Relaxed structures from a DFT study of the intrinsic stacking fault on (111) in a random zinc-blende Ga0.5Al0.5Sb alloy

They can include metastable forms and reference structures, such as a clean host or a free molecule. Learned potentials proposed many of the starting structures, and made any amorphous part.

The alloy (36 Al, 36 Ga and 72 Sb atoms), relaxed in r2SCAN:
144
Lattice="13.0602 -7.5403 0 0 15.0807 0 -2.1767 1.2567 21.3609" pbc="T T T"
Al 2.184 -1.252 0.446
Al 0.006 2.517 0.447
Ga 8.699 2.5 0.448
Al 8.699 -5.016 0.457
Ga 10.878 -1.252 0.458
Ga 6.531 -1.249 0.451
Ga 4.367 2.507 0.451
Ga 2.18 6.281 0.461
Al 6.527 6.284 0.458
Al 10.882 6.286 0.453
Al 0.001 10.044 0.451
Ga 4.354 10.058 0.451
Sb 6.522 -1.261 3.127
Sb 10.874 -1.256 3.127
Sb 2.174 -1.245 3.134
Sb -0.004 2.506 3.13
Sb 4.357 2.497 3.124
Sb 8.705 2.503 3.12
Sb 2.189 6.284 3.128
Sb 6.535 6.29 3.141
Sb 10.883 6.299 3.137
Sb 0.006 10.058 3.132
Sb 4.361 10.052 3.124
Sb 8.691 10.053 3.141
Al 10.877 -3.776 4.023
Ga -0.001 0.006 4.032
Ga 4.351 -0.006 4.024
Ga 8.696 -0.006 4.007
Al 2.181 3.762 4.019
Al 6.528 3.766 4.018
Al 10.881 3.773 4.017
Al 0.003 7.539 4.02
Ga 4.359 7.544 4.02
Ga 8.707 7.548 4.031
Al 2.186 11.316 4.025
Ga 6.521 11.312 4.021
Sb 6.517 -3.764 6.68
Sb 10.892 -3.767 6.692
Sb 0.002 0.011 6.687
Sb 4.34 -0.003 6.684
Sb 8.704 -0.001 6.668
Sb 2.179 3.772 6.694
Sb 6.519 3.774 6.688
Sb 10.883 3.767 6.687
Sb 0.007 7.528 6.694
Sb 4.348 7.534 6.68
Sb 8.72 7.55 6.687
Sb 2.186 11.302 6.695
Ga 10.893 -6.273 7.574
Ga 4.351 -2.51 7.573
Al 8.703 -2.514 7.574
Al 10.882 1.248 7.576
Ga 2.172 1.263 7.568
Al 6.526 1.254 7.571
Ga 0.005 5.018 7.586
Ga 4.349 5.03 7.574
Al 8.704 5.029 7.578
Ga 2.181 8.786 7.569
Al 6.531 8.797 7.57
Al 0.004 12.569 7.574
Sb 10.885 -6.274 10.234
Sb 4.368 -2.505 10.234
Sb 8.701 -2.516 10.249
Sb 6.539 1.247 10.243
Sb 10.87 1.246 10.248
Sb 2.171 1.268 10.226
Sb -0.011 5.024 10.242
Sb 4.37 5.033 10.233
Sb 8.705 5.017 10.25
Sb 2.181 8.793 10.227
Sb 6.546 8.788 10.243
Sb 0.001 12.569 10.242
Ga 8.712 -5.027 11.126
Ga 6.537 -1.254 11.134
Ga 10.871 -1.263 11.13
Al 2.181 -1.246 11.124
Ga -0.003 2.515 11.121
Al 4.358 2.515 11.123
Ga 8.7 2.506 11.138
Al 2.179 6.276 11.121
Ga 6.541 6.279 11.133
Al 10.881 6.291 11.133
Al -0.003 10.048 11.122
Al 4.363 10.053 11.12
Sb 10.865 -1.254 13.789
Sb 2.18 -1.237 13.798
Sb 6.52 -1.246 13.79
Sb 0.009 2.512 13.785
Sb 4.353 2.516 13.797
Sb 8.696 2.515 13.796
Sb 2.174 6.267 13.793
Sb 6.539 6.274 13.793
Sb 10.891 6.299 13.802
Sb 8.702 10.043 13.784
Sb 0.001 10.056 13.792
Sb 4.346 10.052 13.791
Al 10.882 -3.777 14.674
Ga 0.006 0.012 14.686
Ga 4.354 0.012 14.687
Ga 8.691 0.007 14.67
Ga 2.181 3.758 14.682
Ga 6.524 3.765 14.681
Al 10.883 3.777 14.685
Al -0.006 7.536 14.677
Al 4.354 7.529 14.683
Ga 8.71 7.538 14.675
Al 2.176 11.325 14.686
Al 6.524 11.312 14.677
Sb 10.882 -3.777 17.346
Sb 0.01 0.005 17.346
Sb 4.356 0.002 17.347
Sb 8.696 0.008 17.333
Sb 2.185 3.76 17.341
Sb 6.529 3.765 17.342
Sb -0.003 7.534 17.346
Sb 8.712 7.547 17.335
Sb 6.513 11.318 17.348
Sb 10.896 3.776 17.354
Sb 4.353 7.523 17.353
Sb 2.18 11.319 17.355
Ga 4.344 -2.5 18.243
Al 8.698 -2.509 18.238
Ga 2.186 1.256 18.233
Ga 6.524 1.257 18.234
Al 10.88 1.255 18.241
Al 0.007 5.018 18.244
Ga 4.355 5.008 18.237
Al 8.71 5.03 18.239
Al 2.174 8.796 18.247
Al 6.528 8.798 18.238
Ga 10.89 8.791 18.225
Ga 0.01 12.578 18.24
Sb 10.885 -6.285 20.899
Sb 4.342 -2.501 20.916
Sb 8.705 -2.499 20.92
Sb 10.883 1.239 20.925
Sb 2.189 1.263 20.908
Sb 6.531 1.252 20.913
Sb 0.02 5.029 20.925
Sb 4.355 5.018 20.913
Sb 8.696 5.019 20.921
Sb 2.168 8.802 20.928
Sb 6.527 8.803 20.918
Sb 0.006 12.565 20.912

The alloy (36 Al, 36 Ga and 72 Sb atoms), relaxed in r2SCAN:
144
Lattice="13.0602 -7.5403 0 0 15.0807 0 0 -2.5134 21.361" pbc="T T T"
Ga 6.541 -1.257 0.444
Al 2.183 -1.25 0.44
Ga 4.362 2.51 0.448
Ga 8.704 -5.018 0.463
Ga 13.057 -5.027 0.455
Ga 10.874 -1.268 0.457
Al 8.704 2.515 0.451
Al 13.058 2.515 0.45
Al 2.177 6.272 0.459
Ga 6.532 6.278 0.457
Al 10.876 6.295 0.458
Al 4.36 10.058 0.451
Sb 8.696 -5.031 3.134
Sb 13.052 -5.029 3.125
Sb 2.175 -1.261 3.125
Sb 6.532 -1.27 3.119
Sb 10.88 -1.266 3.126
Sb 4.37 2.514 3.119
Sb 8.713 2.521 3.137
Sb 2.181 6.285 3.138
Sb 6.539 6.278 3.128
Sb 10.872 6.282 3.142
Sb -0.001 10.068 3.135
Sb 4.35 10.066 3.136
Al 13.056 -7.546 4.025
Ga 6.525 -3.772 4.025
Ga 10.874 -3.778 4.007
Al 4.357 -0.006 4.017
Al 8.702 -0.003 4.018
Al 13.057 0.002 4.019
Al 2.182 3.764 4.018
Ga 6.537 3.771 4.022
Ga 10.885 3.777 4.03
Al 4.363 7.544 4.025
Ga 8.7 7.539 4.022
Ga 2.175 11.319 4.03
Sb 6.516 -3.771 6.684
Sb 10.882 -3.772 6.668
Sb 0.009 0.002 6.694
Sb 4.356 0.002 6.693
Sb 8.695 0.005 6.687
Sb 2.185 3.756 6.693
Sb 6.525 3.762 6.681
Sb 10.897 3.779 6.686
Sb -0.001 7.537 6.689
Sb 4.363 7.531 6.695
Sb 8.695 7.546 6.681
Sb 2.178 11.323 6.685
Al 10.88 -6.283 7.574
Ga 4.348 -2.506 7.567
Al 8.703 -2.516 7.57
Ga 2.182 1.249 7.587
Ga 6.524 1.259 7.575
Al 10.88 1.259 7.578
Al 0 5.018 7.575
Ga 4.357 5.017 7.569
Al 8.707 5.026 7.57
Al 2.181 8.8 7.573
Ga 6.527 8.802 7.572
Ga 0.009 12.578 7.574
Sb 10.876 -6.283 10.249
Sb 4.345 -2.499 10.226
Sb 8.714 -2.52 10.242
Sb 13.045 -2.521 10.247
Sb 2.164 1.257 10.243
Sb 6.544 1.266 10.234
Sb 10.88 1.25 10.25
Sb 4.356 5.027 10.227
Sb 8.721 5.021 10.243
Sb 2.175 8.803 10.242
Sb 6.543 8.81 10.234
Sb -0.001 12.58 10.233
Ga 8.712 -5.022 11.134
Ga 13.047 -5.031 11.131
Ga 2.172 -1.253 11.12
Al 6.533 -1.254 11.123
Ga 10.876 -1.262 11.138
Al 4.354 2.509 11.122
Ga 8.717 2.51 11.133
Al 13.056 2.524 11.133
Al 2.172 6.28 11.122
Al 6.538 6.286 11.119
Ga 10.887 6.285 11.125
Al 4.356 10.067 11.124
Sb 8.699 -5.02 13.791
Sb 13.044 -5.028 13.789
Sb 2.188 -1.261 13.784
Sb 6.532 -1.258 13.797
Sb 10.874 -1.26 13.795
Sb 4.353 2.494 13.794
Sb 8.719 2.5 13.793
Sb 2.18 6.282 13.792
Sb 6.525 6.279 13.791
Sb 10.881 6.27 13.783
Sb 0.008 10.066 13.802
Sb 4.357 10.069 13.798
Ga 6.531 -3.761 14.687
Ga 10.869 -3.767 14.671
Al -0.001 -0.01 14.673
Ga 4.36 -0.015 14.682
Ga 8.702 -0.008 14.682
Al 2.172 3.762 14.68
Al 6.533 3.756 14.681
Ga 10.888 3.766 14.676
Al 0.001 7.543 14.682
Al 8.703 7.539 14.677
Al 4.354 7.551 14.687
Ga 2.184 11.321 14.687
Sb 13.056 -7.547 17.345
Sb 6.532 -3.769 17.345
Sb 10.873 -3.765 17.335
Sb 4.361 -0.01 17.34
Sb 8.704 -0.005 17.342
Sb 2.174 3.764 17.349
Sb 6.532 3.756 17.349
Sb 10.888 3.782 17.337
Sb 0.012 7.546 17.349
Sb 8.692 7.547 17.348
Sb 2.184 11.32 17.347
Sb 4.358 7.549 17.356
Al 10.875 -6.282 18.243
Ga 4.364 -2.514 18.234
Ga 8.7 -2.515 18.233
Al 13.054 -2.513 18.242
Al 2.179 1.243 18.243
Ga 6.529 1.244 18.233
Al 10.888 1.264 18.233
Al 4.356 5.023 18.247
Al 8.702 5.03 18.245
Ga 2.184 8.81 18.231
Ga 6.527 8.81 18.243
Ga 0.004 12.566 18.232
Sb 10.883 -6.287 20.929
Sb 4.373 -2.509 20.908
Sb 8.71 -2.52 20.91
Sb 13.049 -2.525 20.924
Sb 2.178 1.239 20.926
Sb 6.523 1.26 20.909
Sb 10.88 1.265 20.914
Sb 4.36 5.02 20.927
Sb 8.694 5.039 20.927
Sb 13.057 5.038 20.907
Sb 2.178 8.798 20.903
Sb 6.541 8.806 20.915

The alloy (36 Al, 36 Ga and 72 Sb atoms), relaxed in r2SCAN:
144
Lattice="13.0602 -7.5403 0 0 15.0807 0 2.1767 1.2567 21.3614" pbc="T T T"
Al 6.539 -1.251 0.445
Al 4.362 2.516 0.445
Ga 8.714 2.508 0.448
Al 4.354 10.046 0.447
Al 2.174 13.828 0.441
Al 13.052 -5.021 0.454
Ga 10.879 -1.25 0.464
Ga 13.055 2.503 0.454
Ga 2.173 6.285 0.464
Ga 6.536 6.279 0.452
Al 10.882 6.287 0.459
Ga 8.706 10.057 0.458
Sb 13.047 -5.032 3.139
Sb 10.874 -1.262 3.135
Sb 6.529 -1.245 3.133
Sb 4.354 2.507 3.128
Sb 8.709 2.498 3.122
Sb 13.06 2.504 3.124
Sb 2.168 6.282 3.131
Sb 6.544 6.284 3.122
Sb 10.891 6.294 3.142
Sb 4.358 10.059 3.13
Sb 8.713 10.052 3.129
Sb 2.176 13.839 3.129
Ga 10.877 -3.772 4.021
Ga 4.352 0.006 4.028
Ga 8.703 -0.004 4.026
Ga 13.051 -0.006 4.009
Al 2.172 3.762 4.023
Al 6.535 3.765 4.02
Al 10.88 3.767 4.016
Al 4.358 7.54 4.018
Ga 8.712 7.543 4.021
Ga 13.064 7.547 4.033
Al 2.175 11.315 4.017
Al 6.538 11.316 4.025
Sb 10.872 -3.765 6.68
Sb 4.355 0.011 6.684
Sb 8.692 -0.002 6.685
Sb 13.058 -0.001 6.669
Sb 2.185 3.772 6.692
Sb 6.532 3.772 6.695
Sb 10.872 3.774 6.686
Sb 4.362 7.528 6.692
Sb 8.701 7.533 6.681
Sb 13.075 7.549 6.688
Sb 2.178 11.309 6.687
Sb 6.539 11.302 6.695
Ga 8.704 -2.51 7.572
Al 13.056 -2.514 7.574
Ga 2.187 1.267 7.575
Ga 6.524 1.263 7.568
Al 10.879 1.254 7.571
Ga 4.357 5.019 7.585
Ga 8.701 5.029 7.575
Al 13.056 5.028 7.577
Al 2.176 8.789 7.575
Ga 6.533 8.787 7.57
Al 10.884 8.796 7.57
Al 4.358 12.57 7.575
Sb 8.718 -2.505 10.233
Sb 13.051 -2.516 10.249
Sb 10.889 1.247 10.243
Sb 2.175 1.267 10.234
Sb 6.52 1.268 10.226
Sb 4.339 5.024 10.242
Sb 8.719 5.033 10.234
Sb 13.055 5.016 10.249
Sb 2.16 8.787 10.247
Sb 6.53 8.793 10.228
Sb 10.896 8.788 10.243
Sb 4.35 12.57 10.243
Ga 13.063 -5.028 11.125
Ga 10.887 -1.254 11.134
Al 6.532 -1.246 11.124
Ga 4.348 2.516 11.121
Al 8.708 2.514 11.123
Ga 13.051 2.506 11.138
Ga 2.162 6.277 11.13
Al 6.529 6.276 11.121
Ga 10.892 6.279 11.132
Al 4.348 10.048 11.122
Al 8.713 10.053 11.12
Al 2.171 13.831 11.133
Sb 13.061 -5.038 13.784
Sb 6.537 -1.238 13.799
Sb 10.878 -1.246 13.79
Sb 4.368 2.513 13.785
Sb 8.71 2.516 13.798
Sb 13.054 2.514 13.795
Sb 2.163 6.286 13.788
Sb 6.531 6.267 13.793
Sb 10.897 6.274 13.792
Sb 4.359 10.057 13.792
Sb 8.703 10.052 13.791
Sb 2.186 13.839 13.802
Al 10.882 -3.769 14.676
Ga 4.361 0.011 14.684
Ga 8.711 0.012 14.688
Ga 13.048 0.006 14.671
Al 2.178 3.763 14.673
Ga 6.538 3.759 14.684
Ga 10.882 3.765 14.679
Al 4.35 7.536 14.677
Al 8.711 7.529 14.681
Ga 13.066 7.538 14.677
Al 2.179 11.317 14.684
Al 6.532 11.325 14.689
Sb 10.869 -3.765 17.346
Sb 4.359 0.004 17.344
Sb 8.711 0 17.346
Sb 13.051 0.006 17.334
Sb 2.172 3.763 17.346
Sb 6.538 3.763 17.343
Sb 10.883 3.767 17.339
Sb 4.349 7.536 17.346
Sb 13.063 7.547 17.338
Sb 8.708 7.526 17.35
Sb 2.187 11.315 17.353
Sb 6.531 11.318 17.359
Ga 8.703 -2.505 18.241
Al 13.048 -2.51 18.242
Ga 2.181 1.252 18.226
Ga 6.537 1.254 18.224
Ga 10.881 1.26 18.23
Al 4.354 5.02 18.243
Ga 8.713 5.013 18.235
Al 13.064 5.029 18.242
Al 2.172 8.798 18.245
Al 6.529 8.791 18.248
Al 10.88 8.799 18.243
Ga 4.357 12.577 18.241
Sb 8.714 -2.516 20.913
Sb 13.047 -2.501 20.926
Sb 2.172 1.261 20.901
Sb 6.535 1.257 20.898
Sb 10.896 1.264 20.908
Sb 4.352 5.037 20.924
Sb 8.725 5.028 20.91
Sb 13.061 5.022 20.926
Sb 2.174 8.79 20.931
Sb 6.529 8.778 20.928
Sb 10.876 8.804 20.926
Sb 4.342 12.56 20.913

The alloy (36 Al, 36 Ga and 72 Sb atoms), relaxed in r2SCAN:
144
Lattice="13.0602 -7.5403 0 0 15.0807 0 0 -2.5134 21.3612" pbc="T T T"
Al 10.879 -6.277 0.437
Al 4.363 -2.515 0.432
Ga 8.709 -2.51 0.434
Ga 13.054 -2.508 0.44
Al 2.18 1.26 0.427
Ga 6.532 1.259 0.421
Ga 10.875 1.251 0.432
Ga 4.357 5.022 0.435
Al 8.697 5.022 0.445
Al 2.177 8.796 0.439
Ga 6.536 8.8 0.436
Al 0 12.561 0.431
Sb 10.878 -6.287 3.12
Sb 4.358 -2.522 3.119
Sb 8.701 -2.515 3.108
Sb 13.051 -2.517 3.109
Sb 2.174 1.246 3.109
Sb 6.526 1.267 3.097
Sb 10.878 1.27 3.104
Sb 4.362 5.024 3.108
Sb 8.706 5.031 3.13
Sb 2.182 8.808 3.12
Sb 6.544 8.803 3.109
Sb 0.002 12.559 3.117
Al 13.058 -7.547 4.019
Ga 6.534 -3.776 4.01
Ga 10.873 -3.774 3.997
Al 4.357 0 4.013
Al 8.701 0.009 4
Al 13.056 0.007 4.003
Al 2.179 3.762 4.006
Ga 6.532 3.77 4.011
Ga 10.886 3.774 4.011
Al 4.367 7.543 4.009
Ga 8.704 7.546 4.014
Ga 2.179 11.316 4.021
Sb 6.516 -3.776 6.684
Sb 10.88 -3.77 6.669
Sb 0.011 0 6.699
Sb 4.355 0.002 6.701
Sb 8.691 0.01 6.684
Sb 2.185 3.757 6.693
Sb 6.523 3.759 6.683
Sb 10.9 3.779 6.683
Sb -0.001 7.539 6.685
Sb 4.365 7.529 6.693
Sb 8.695 7.547 6.685
Sb 2.179 11.322 6.689
Al 10.881 -6.283 7.578
Ga 4.349 -2.508 7.574
Al 8.701 -2.513 7.57
Ga 2.181 1.249 7.595
Ga 6.523 1.259 7.586
Al 10.878 1.26 7.579
Al -0.001 5.02 7.576
Ga 4.357 5.015 7.576
Al 8.707 5.024 7.57
Al 2.182 8.798 7.576
Ga 6.527 8.8 7.581
Ga 0.01 12.575 7.582
Sb 4.345 -2.502 10.232
Sb 8.713 -2.52 10.242
Sb 13.045 -2.522 10.249
Sb 2.163 1.255 10.249
Sb 6.545 1.264 10.243
Sb 4.356 5.024 10.233
Sb 8.723 5.018 10.244
Sb 2.176 8.8 10.245
Sb 6.543 8.807 10.24
Sb -0.001 12.577 10.24
Sb 10.876 -6.285 10.253
Sb 10.88 1.248 10.251
Ga 8.712 -5.021 11.135
Ga 13.046 -5.031 11.135
Ga 2.172 -1.254 11.125
Al 6.534 -1.256 11.128
Ga 10.875 -1.263 11.138
Al 4.354 2.508 11.127
Ga 8.719 2.51 11.137
Al 13.057 2.52 11.137
Al 2.172 6.279 11.125
Al 6.539 6.283 11.123
Ga 10.887 6.285 11.129
Al 4.356 10.065 11.13
Sb 8.699 -5.016 13.792
Sb 13.044 -5.022 13.793
Sb 2.187 -1.256 13.789
Sb 6.53 -1.254 13.802
Sb 10.874 -1.254 13.796
Sb 4.352 2.498 13.798
Sb 8.719 2.504 13.796
Sb 2.181 6.288 13.794
Sb 6.526 6.282 13.795
Sb 10.882 6.273 13.788
Sb 0.008 10.07 13.806
Sb 4.358 10.073 13.804
Ga 6.533 -3.759 14.692
Ga 10.868 -3.762 14.671
Al -0.001 -0.005 14.678
Ga 4.358 -0.011 14.687
Ga 8.702 -0.006 14.684
Al 2.172 3.768 14.681
Al 6.533 3.758 14.684
Ga 10.888 3.768 14.681
Al 0 7.546 14.685
Al 8.705 7.543 14.679
Al 4.355 7.554 14.692
Ga 2.184 11.323 14.69
Sb 10.871 -3.764 17.334
Sb 4.357 -0.012 17.345
Sb 8.702 -0.008 17.345
Sb 10.889 3.774 17.342
Sb 2.184 11.315 17.349
Sb 13.057 -7.551 17.351
Sb 6.532 -3.773 17.352
Sb 6.532 3.75 17.353
Sb 2.174 3.767 17.351
Sb 0.012 7.544 17.354
Sb 4.358 7.546 17.362
Sb 8.694 7.543 17.35
Al 10.876 -6.279 18.237
Ga 4.363 -2.517 18.231
Ga 8.7 -2.515 18.234
Al 13.053 -2.514 18.24
Ga 6.527 1.237 18.233
Al 2.178 1.251 18.242
Al 10.886 1.255 18.235
Al 4.358 5.021 18.247
Al 8.703 5.025 18.239
Ga 2.185 8.807 18.233
Ga 6.529 8.803 18.243
Ga 0.005 12.56 18.229
Sb 10.884 -6.27 20.908
Sb 4.365 -2.511 20.891
Sb 8.704 -2.514 20.898
Sb 13.05 -2.516 20.911
Sb 6.521 1.25 20.895
Sb 10.876 1.248 20.905
Sb 2.173 1.271 20.911
Sb 4.364 5.022 20.916
Sb 8.702 5.027 20.908
Sb 13.057 5.026 20.89
Sb 2.182 8.798 20.892
Sb 6.545 8.794 20.901

The alloy (36 Al, 36 Ga and 72 Sb atoms), relaxed in r2SCAN:
144
Lattice="13.0602 -7.5403 0 0 15.0807 0 2.1767 1.2567 21.3613" pbc="T T T"
Ga 8.713 -2.505 0.432
Ga 13.052 -2.507 0.443
Ga 10.873 1.244 0.437
Al 2.18 1.257 0.431
Ga 6.532 1.252 0.427
Ga 4.354 5.021 0.428
Al 8.697 5.023 0.437
Al 13.059 5.026 0.429
Al 2.173 8.791 0.437
Ga 6.535 8.796 0.434
Al 10.883 8.804 0.442
Al 4.363 12.57 0.43
Sb 8.719 -2.507 3.106
Sb 13.052 -2.515 3.112
Sb 2.178 1.244 3.115
Sb 6.532 1.248 3.105
Sb 10.874 1.253 3.11
Sb 4.353 5.02 3.1
Sb 8.702 5.038 3.117
Sb 13.059 5.041 3.113
Sb 2.165 8.795 3.117
Sb 6.54 8.797 3.107
Sb 10.89 8.801 3.129
Sb 4.36 12.575 3.115
Ga 10.881 -3.764 4.009
Ga 4.359 0.003 4.013
Ga 8.704 -0.006 4.005
Ga 13.046 -0.006 3.998
Al 2.176 3.764 4.007
Al 6.53 3.769 4.012
Al 10.88 3.778 4.008
Al 4.356 7.535 4.005
Ga 8.711 7.547 4.015
Ga 13.065 7.545 4.021
Al 2.175 11.318 4.012
Al 6.544 11.315 4.009
Sb 10.872 -3.762 6.681
Sb 4.357 0.011 6.684
Sb 8.689 -0.004 6.681
Sb 13.055 -0.001 6.67
Sb 2.186 3.772 6.691
Sb 6.528 3.771 6.7
Sb 10.869 3.779 6.689
Sb 4.364 7.527 6.693
Sb 8.701 7.532 6.686
Sb 13.078 7.549 6.689
Sb 2.179 11.31 6.692
Sb 6.543 11.3 6.694
Ga 8.705 -2.509 7.579
Al 13.058 -2.513 7.577
Ga 2.189 1.268 7.579
Ga 6.524 1.262 7.575
Al 10.875 1.255 7.57
Ga 4.356 5.02 7.594
Ga 8.698 5.029 7.583
Al 13.057 5.029 7.582
Al 2.176 8.788 7.576
Ga 6.534 8.787 7.576
Al 10.886 8.797 7.571
Al 4.362 12.57 7.577
Sb 8.72 -2.504 10.239
Sb 10.889 1.249 10.243
Sb 2.177 1.268 10.238
Sb 6.522 1.268 10.232
Sb 4.339 5.025 10.249
Sb 8.72 5.034 10.24
Sb 2.162 8.788 10.248
Sb 6.532 8.795 10.233
Sb 10.899 8.789 10.245
Sb 4.354 12.571 10.246
Sb 13.054 -2.515 10.252
Sb 13.057 5.019 10.253
Ga 13.064 -5.027 11.129
Ga 10.889 -1.253 11.135
Al 6.533 -1.246 11.131
Ga 4.348 2.516 11.126
Al 8.71 2.514 11.128
Ga 13.051 2.506 11.138
Ga 2.162 6.279 11.135
Al 6.53 6.278 11.126
Ga 10.894 6.28 11.136
Al 4.348 10.049 11.125
Al 8.716 10.053 11.123
Al 2.173 13.832 11.137
Sb 13.057 -5.041 13.788
Sb 6.533 -1.241 13.804
Sb 10.873 -1.249 13.792
Sb 4.362 2.51 13.789
Sb 8.705 2.513 13.802
Sb 13.049 2.512 13.796
Sb 2.158 6.285 13.793
Sb 6.527 6.265 13.797
Sb 10.894 6.271 13.796
Sb 8.701 10.049 13.795
Sb 4.355 10.055 13.795
Sb 2.183 13.837 13.806
Al 10.88 -3.77 14.679
Ga 4.36 0.01 14.691
Ga 8.708 0.009 14.693
Ga 13.043 0.006 14.672
Al 2.175 3.762 14.677
Ga 6.534 3.757 14.686
Ga 10.877 3.762 14.684
Al 4.347 7.535 14.681
Al 8.708 7.526 14.684
Ga 13.063 7.535 14.681
Al 2.175 11.314 14.685
Al 6.531 11.322 14.692
Sb 10.873 -3.763 17.35
Sb 13.049 0.01 17.334
Sb 2.176 3.764 17.35
Sb 6.535 3.762 17.345
Sb 10.882 3.766 17.344
Sb 13.068 7.547 17.343
Sb 4.363 0.008 17.351
Sb 8.711 0 17.352
Sb 4.352 7.54 17.351
Sb 8.712 7.523 17.354
Sb 2.191 11.318 17.354
Sb 6.537 11.321 17.363
Ga 8.708 -2.504 18.245
Al 13.054 -2.506 18.237
Ga 2.183 1.253 18.227
Ga 6.541 1.257 18.23
Ga 10.877 1.259 18.233
Al 4.355 5.024 18.242
Ga 8.706 5.008 18.234
Al 13.065 5.027 18.237
Al 2.17 8.799 18.238
Al 6.537 8.794 18.245
Al 10.882 8.8 18.239
Ga 4.363 12.58 18.235
Sb 8.723 -2.517 20.903
Sb 13.061 -2.502 20.909
Sb 2.174 1.259 20.889
Sb 6.541 1.261 20.891
Sb 10.88 1.257 20.897
Sb 4.347 5.039 20.912
Sb 8.697 5.015 20.896
Sb 13.054 5.014 20.907
Sb 2.164 8.792 20.91
Sb 6.539 8.791 20.913
Sb 10.881 8.799 20.908
Sb 4.359 12.567 20.894

The alloy (36 Al, 36 Ga and 72 Sb atoms), relaxed in r2SCAN:
144
Lattice="13.0602 -7.5403 0 0 15.0807 0 -2.1767 1.2567 21.3611" pbc="T T T"
Al 10.883 -6.28 0.436
Al 4.366 -2.511 0.429
Ga 8.706 -2.507 0.432
Ga 10.873 1.246 0.433
Al 2.18 1.257 0.435
Ga 6.531 1.252 0.426
Ga -0.004 5.032 0.434
Ga 4.355 5.026 0.433
Al 8.697 5.024 0.437
Al 2.179 8.792 0.439
Ga 6.533 8.798 0.442
Al 0.001 12.566 0.432
Sb 4.365 -2.508 3.116
Sb 8.7 -2.514 3.106
Sb 2.181 1.243 3.121
Sb 6.522 1.253 3.103
Sb 10.871 1.252 3.105
Sb -0.002 5.022 3.104
Sb 4.353 5.036 3.104
Sb 8.702 5.04 3.117
Sb 2.185 8.798 3.12
Sb 6.535 8.804 3.117
Sb 10.888 8.787 3.119
Sb 0.008 12.574 3.117
Ga 6.531 -3.764 4.008
Al 10.882 -3.774 4.008
Ga 0.003 0 4.022
Ga 4.358 -0.006 4.016
Ga 8.694 -0.005 3.991
Al 2.178 3.769 4.009
Al 6.526 3.775 4.006
Al 10.881 3.775 4.005
Al -0.001 7.536 4.008
Ga 4.362 7.542 4.008
Ga 8.709 7.548 4.013
Al 2.191 11.315 4.02
Sb 6.521 -3.764 6.681
Sb 10.893 -3.768 6.692
Sb 0.002 0.01 6.69
Sb 4.339 -0.005 6.687
Sb 8.702 0 6.665
Sb 2.175 3.773 6.698
Sb 6.513 3.778 6.688
Sb 10.884 3.768 6.687
Sb 0.007 7.528 6.694
Sb 4.349 7.53 6.682
Sb 8.722 7.551 6.684
Sb 2.188 11.301 6.701
Ga 10.893 -6.272 7.578
Ga 4.353 -2.511 7.581
Al 8.704 -2.511 7.576
Al 10.881 1.249 7.576
Ga 2.171 1.263 7.574
Al 6.524 1.256 7.572
Ga 0.003 5.02 7.594
Ga 4.344 5.03 7.584
Al 8.702 5.03 7.577
Ga 2.181 8.784 7.574
Al 6.531 8.796 7.571
Al 0.005 12.568 7.58
Sb 10.882 -6.272 10.238
Sb 4.367 -2.504 10.24
Sb 6.537 1.249 10.244
Sb 10.867 1.248 10.249
Sb 2.168 1.268 10.231
Sb -0.014 5.025 10.249
Sb 4.367 5.034 10.241
Sb 8.704 5.019 10.25
Sb 2.179 8.794 10.232
Sb 6.545 8.789 10.245
Sb -0.002 12.571 10.248
Sb 8.7 -2.514 10.252
Ga 8.711 -5.026 11.129
Ga 6.537 -1.252 11.136
Ga 10.869 -1.261 11.135
Al 2.18 -1.246 11.13
Ga -0.005 2.516 11.125
Al 4.357 2.514 11.128
Ga 8.699 2.507 11.139
Al 2.177 6.277 11.126
Ga 6.542 6.28 11.135
Al 10.879 6.292 11.137
Al -0.005 10.048 11.125
Al 4.362 10.053 11.124
Sb 10.869 -1.255 13.793
Sb 2.184 -1.24 13.803
Sb 6.524 -1.248 13.793
Sb 0.012 2.51 13.789
Sb 4.356 2.513 13.802
Sb 8.699 2.513 13.796
Sb 2.177 6.265 13.797
Sb 6.545 6.271 13.795
Sb 10.893 6.297 13.806
Sb 4.351 10.049 13.795
Sb 8.707 10.04 13.787
Sb 0.006 10.054 13.794
Al 6.529 -3.77 14.678
Al 10.884 -3.778 14.677
Ga 0.009 0.01 14.69
Ga 4.357 0.009 14.693
Ga 8.693 0.006 14.672
Ga 2.183 3.757 14.686
Ga 6.526 3.762 14.685
Al 10.885 3.774 14.685
Al -0.003 7.535 14.682
Al 4.358 7.525 14.684
Ga 8.712 7.536 14.682
Al 2.18 11.322 14.691
Sb 0.006 0.007 17.35
Sb 8.692 0.01 17.334
Sb 2.179 3.762 17.344
Sb 6.524 3.766 17.345
Sb 8.71 7.548 17.344
Sb 6.515 11.317 17.349
Sb 10.878 -3.777 17.35
Sb 4.353 0 17.353
Sb 10.894 3.778 17.353
Sb -0.005 7.54 17.352
Sb 4.354 7.522 17.353
Sb 2.179 11.321 17.362
Ga 4.351 -2.505 18.243
Al 8.697 -2.506 18.237
Ga 2.184 1.257 18.23
Ga 6.521 1.259 18.232
Al 10.874 1.259 18.238
Al -0.001 5.023 18.242
Ga 4.349 5.009 18.235
Al 8.708 5.028 18.236
Al 2.181 8.794 18.245
Al 6.524 8.8 18.239
Ga 10.887 8.793 18.227
Ga 0.006 12.58 18.236
Sb 10.883 -6.283 20.889
Sb 4.368 -2.52 20.901
Sb 8.706 -2.501 20.909
Sb 2.187 1.261 20.891
Sb 6.526 1.256 20.897
Sb 10.873 1.254 20.909
Sb -0.002 5.037 20.912
Sb 4.342 5.016 20.897
Sb 8.702 5.016 20.907
Sb 2.188 8.792 20.914
Sb 6.524 8.8 20.908
Sb 0.006 12.567 20.895
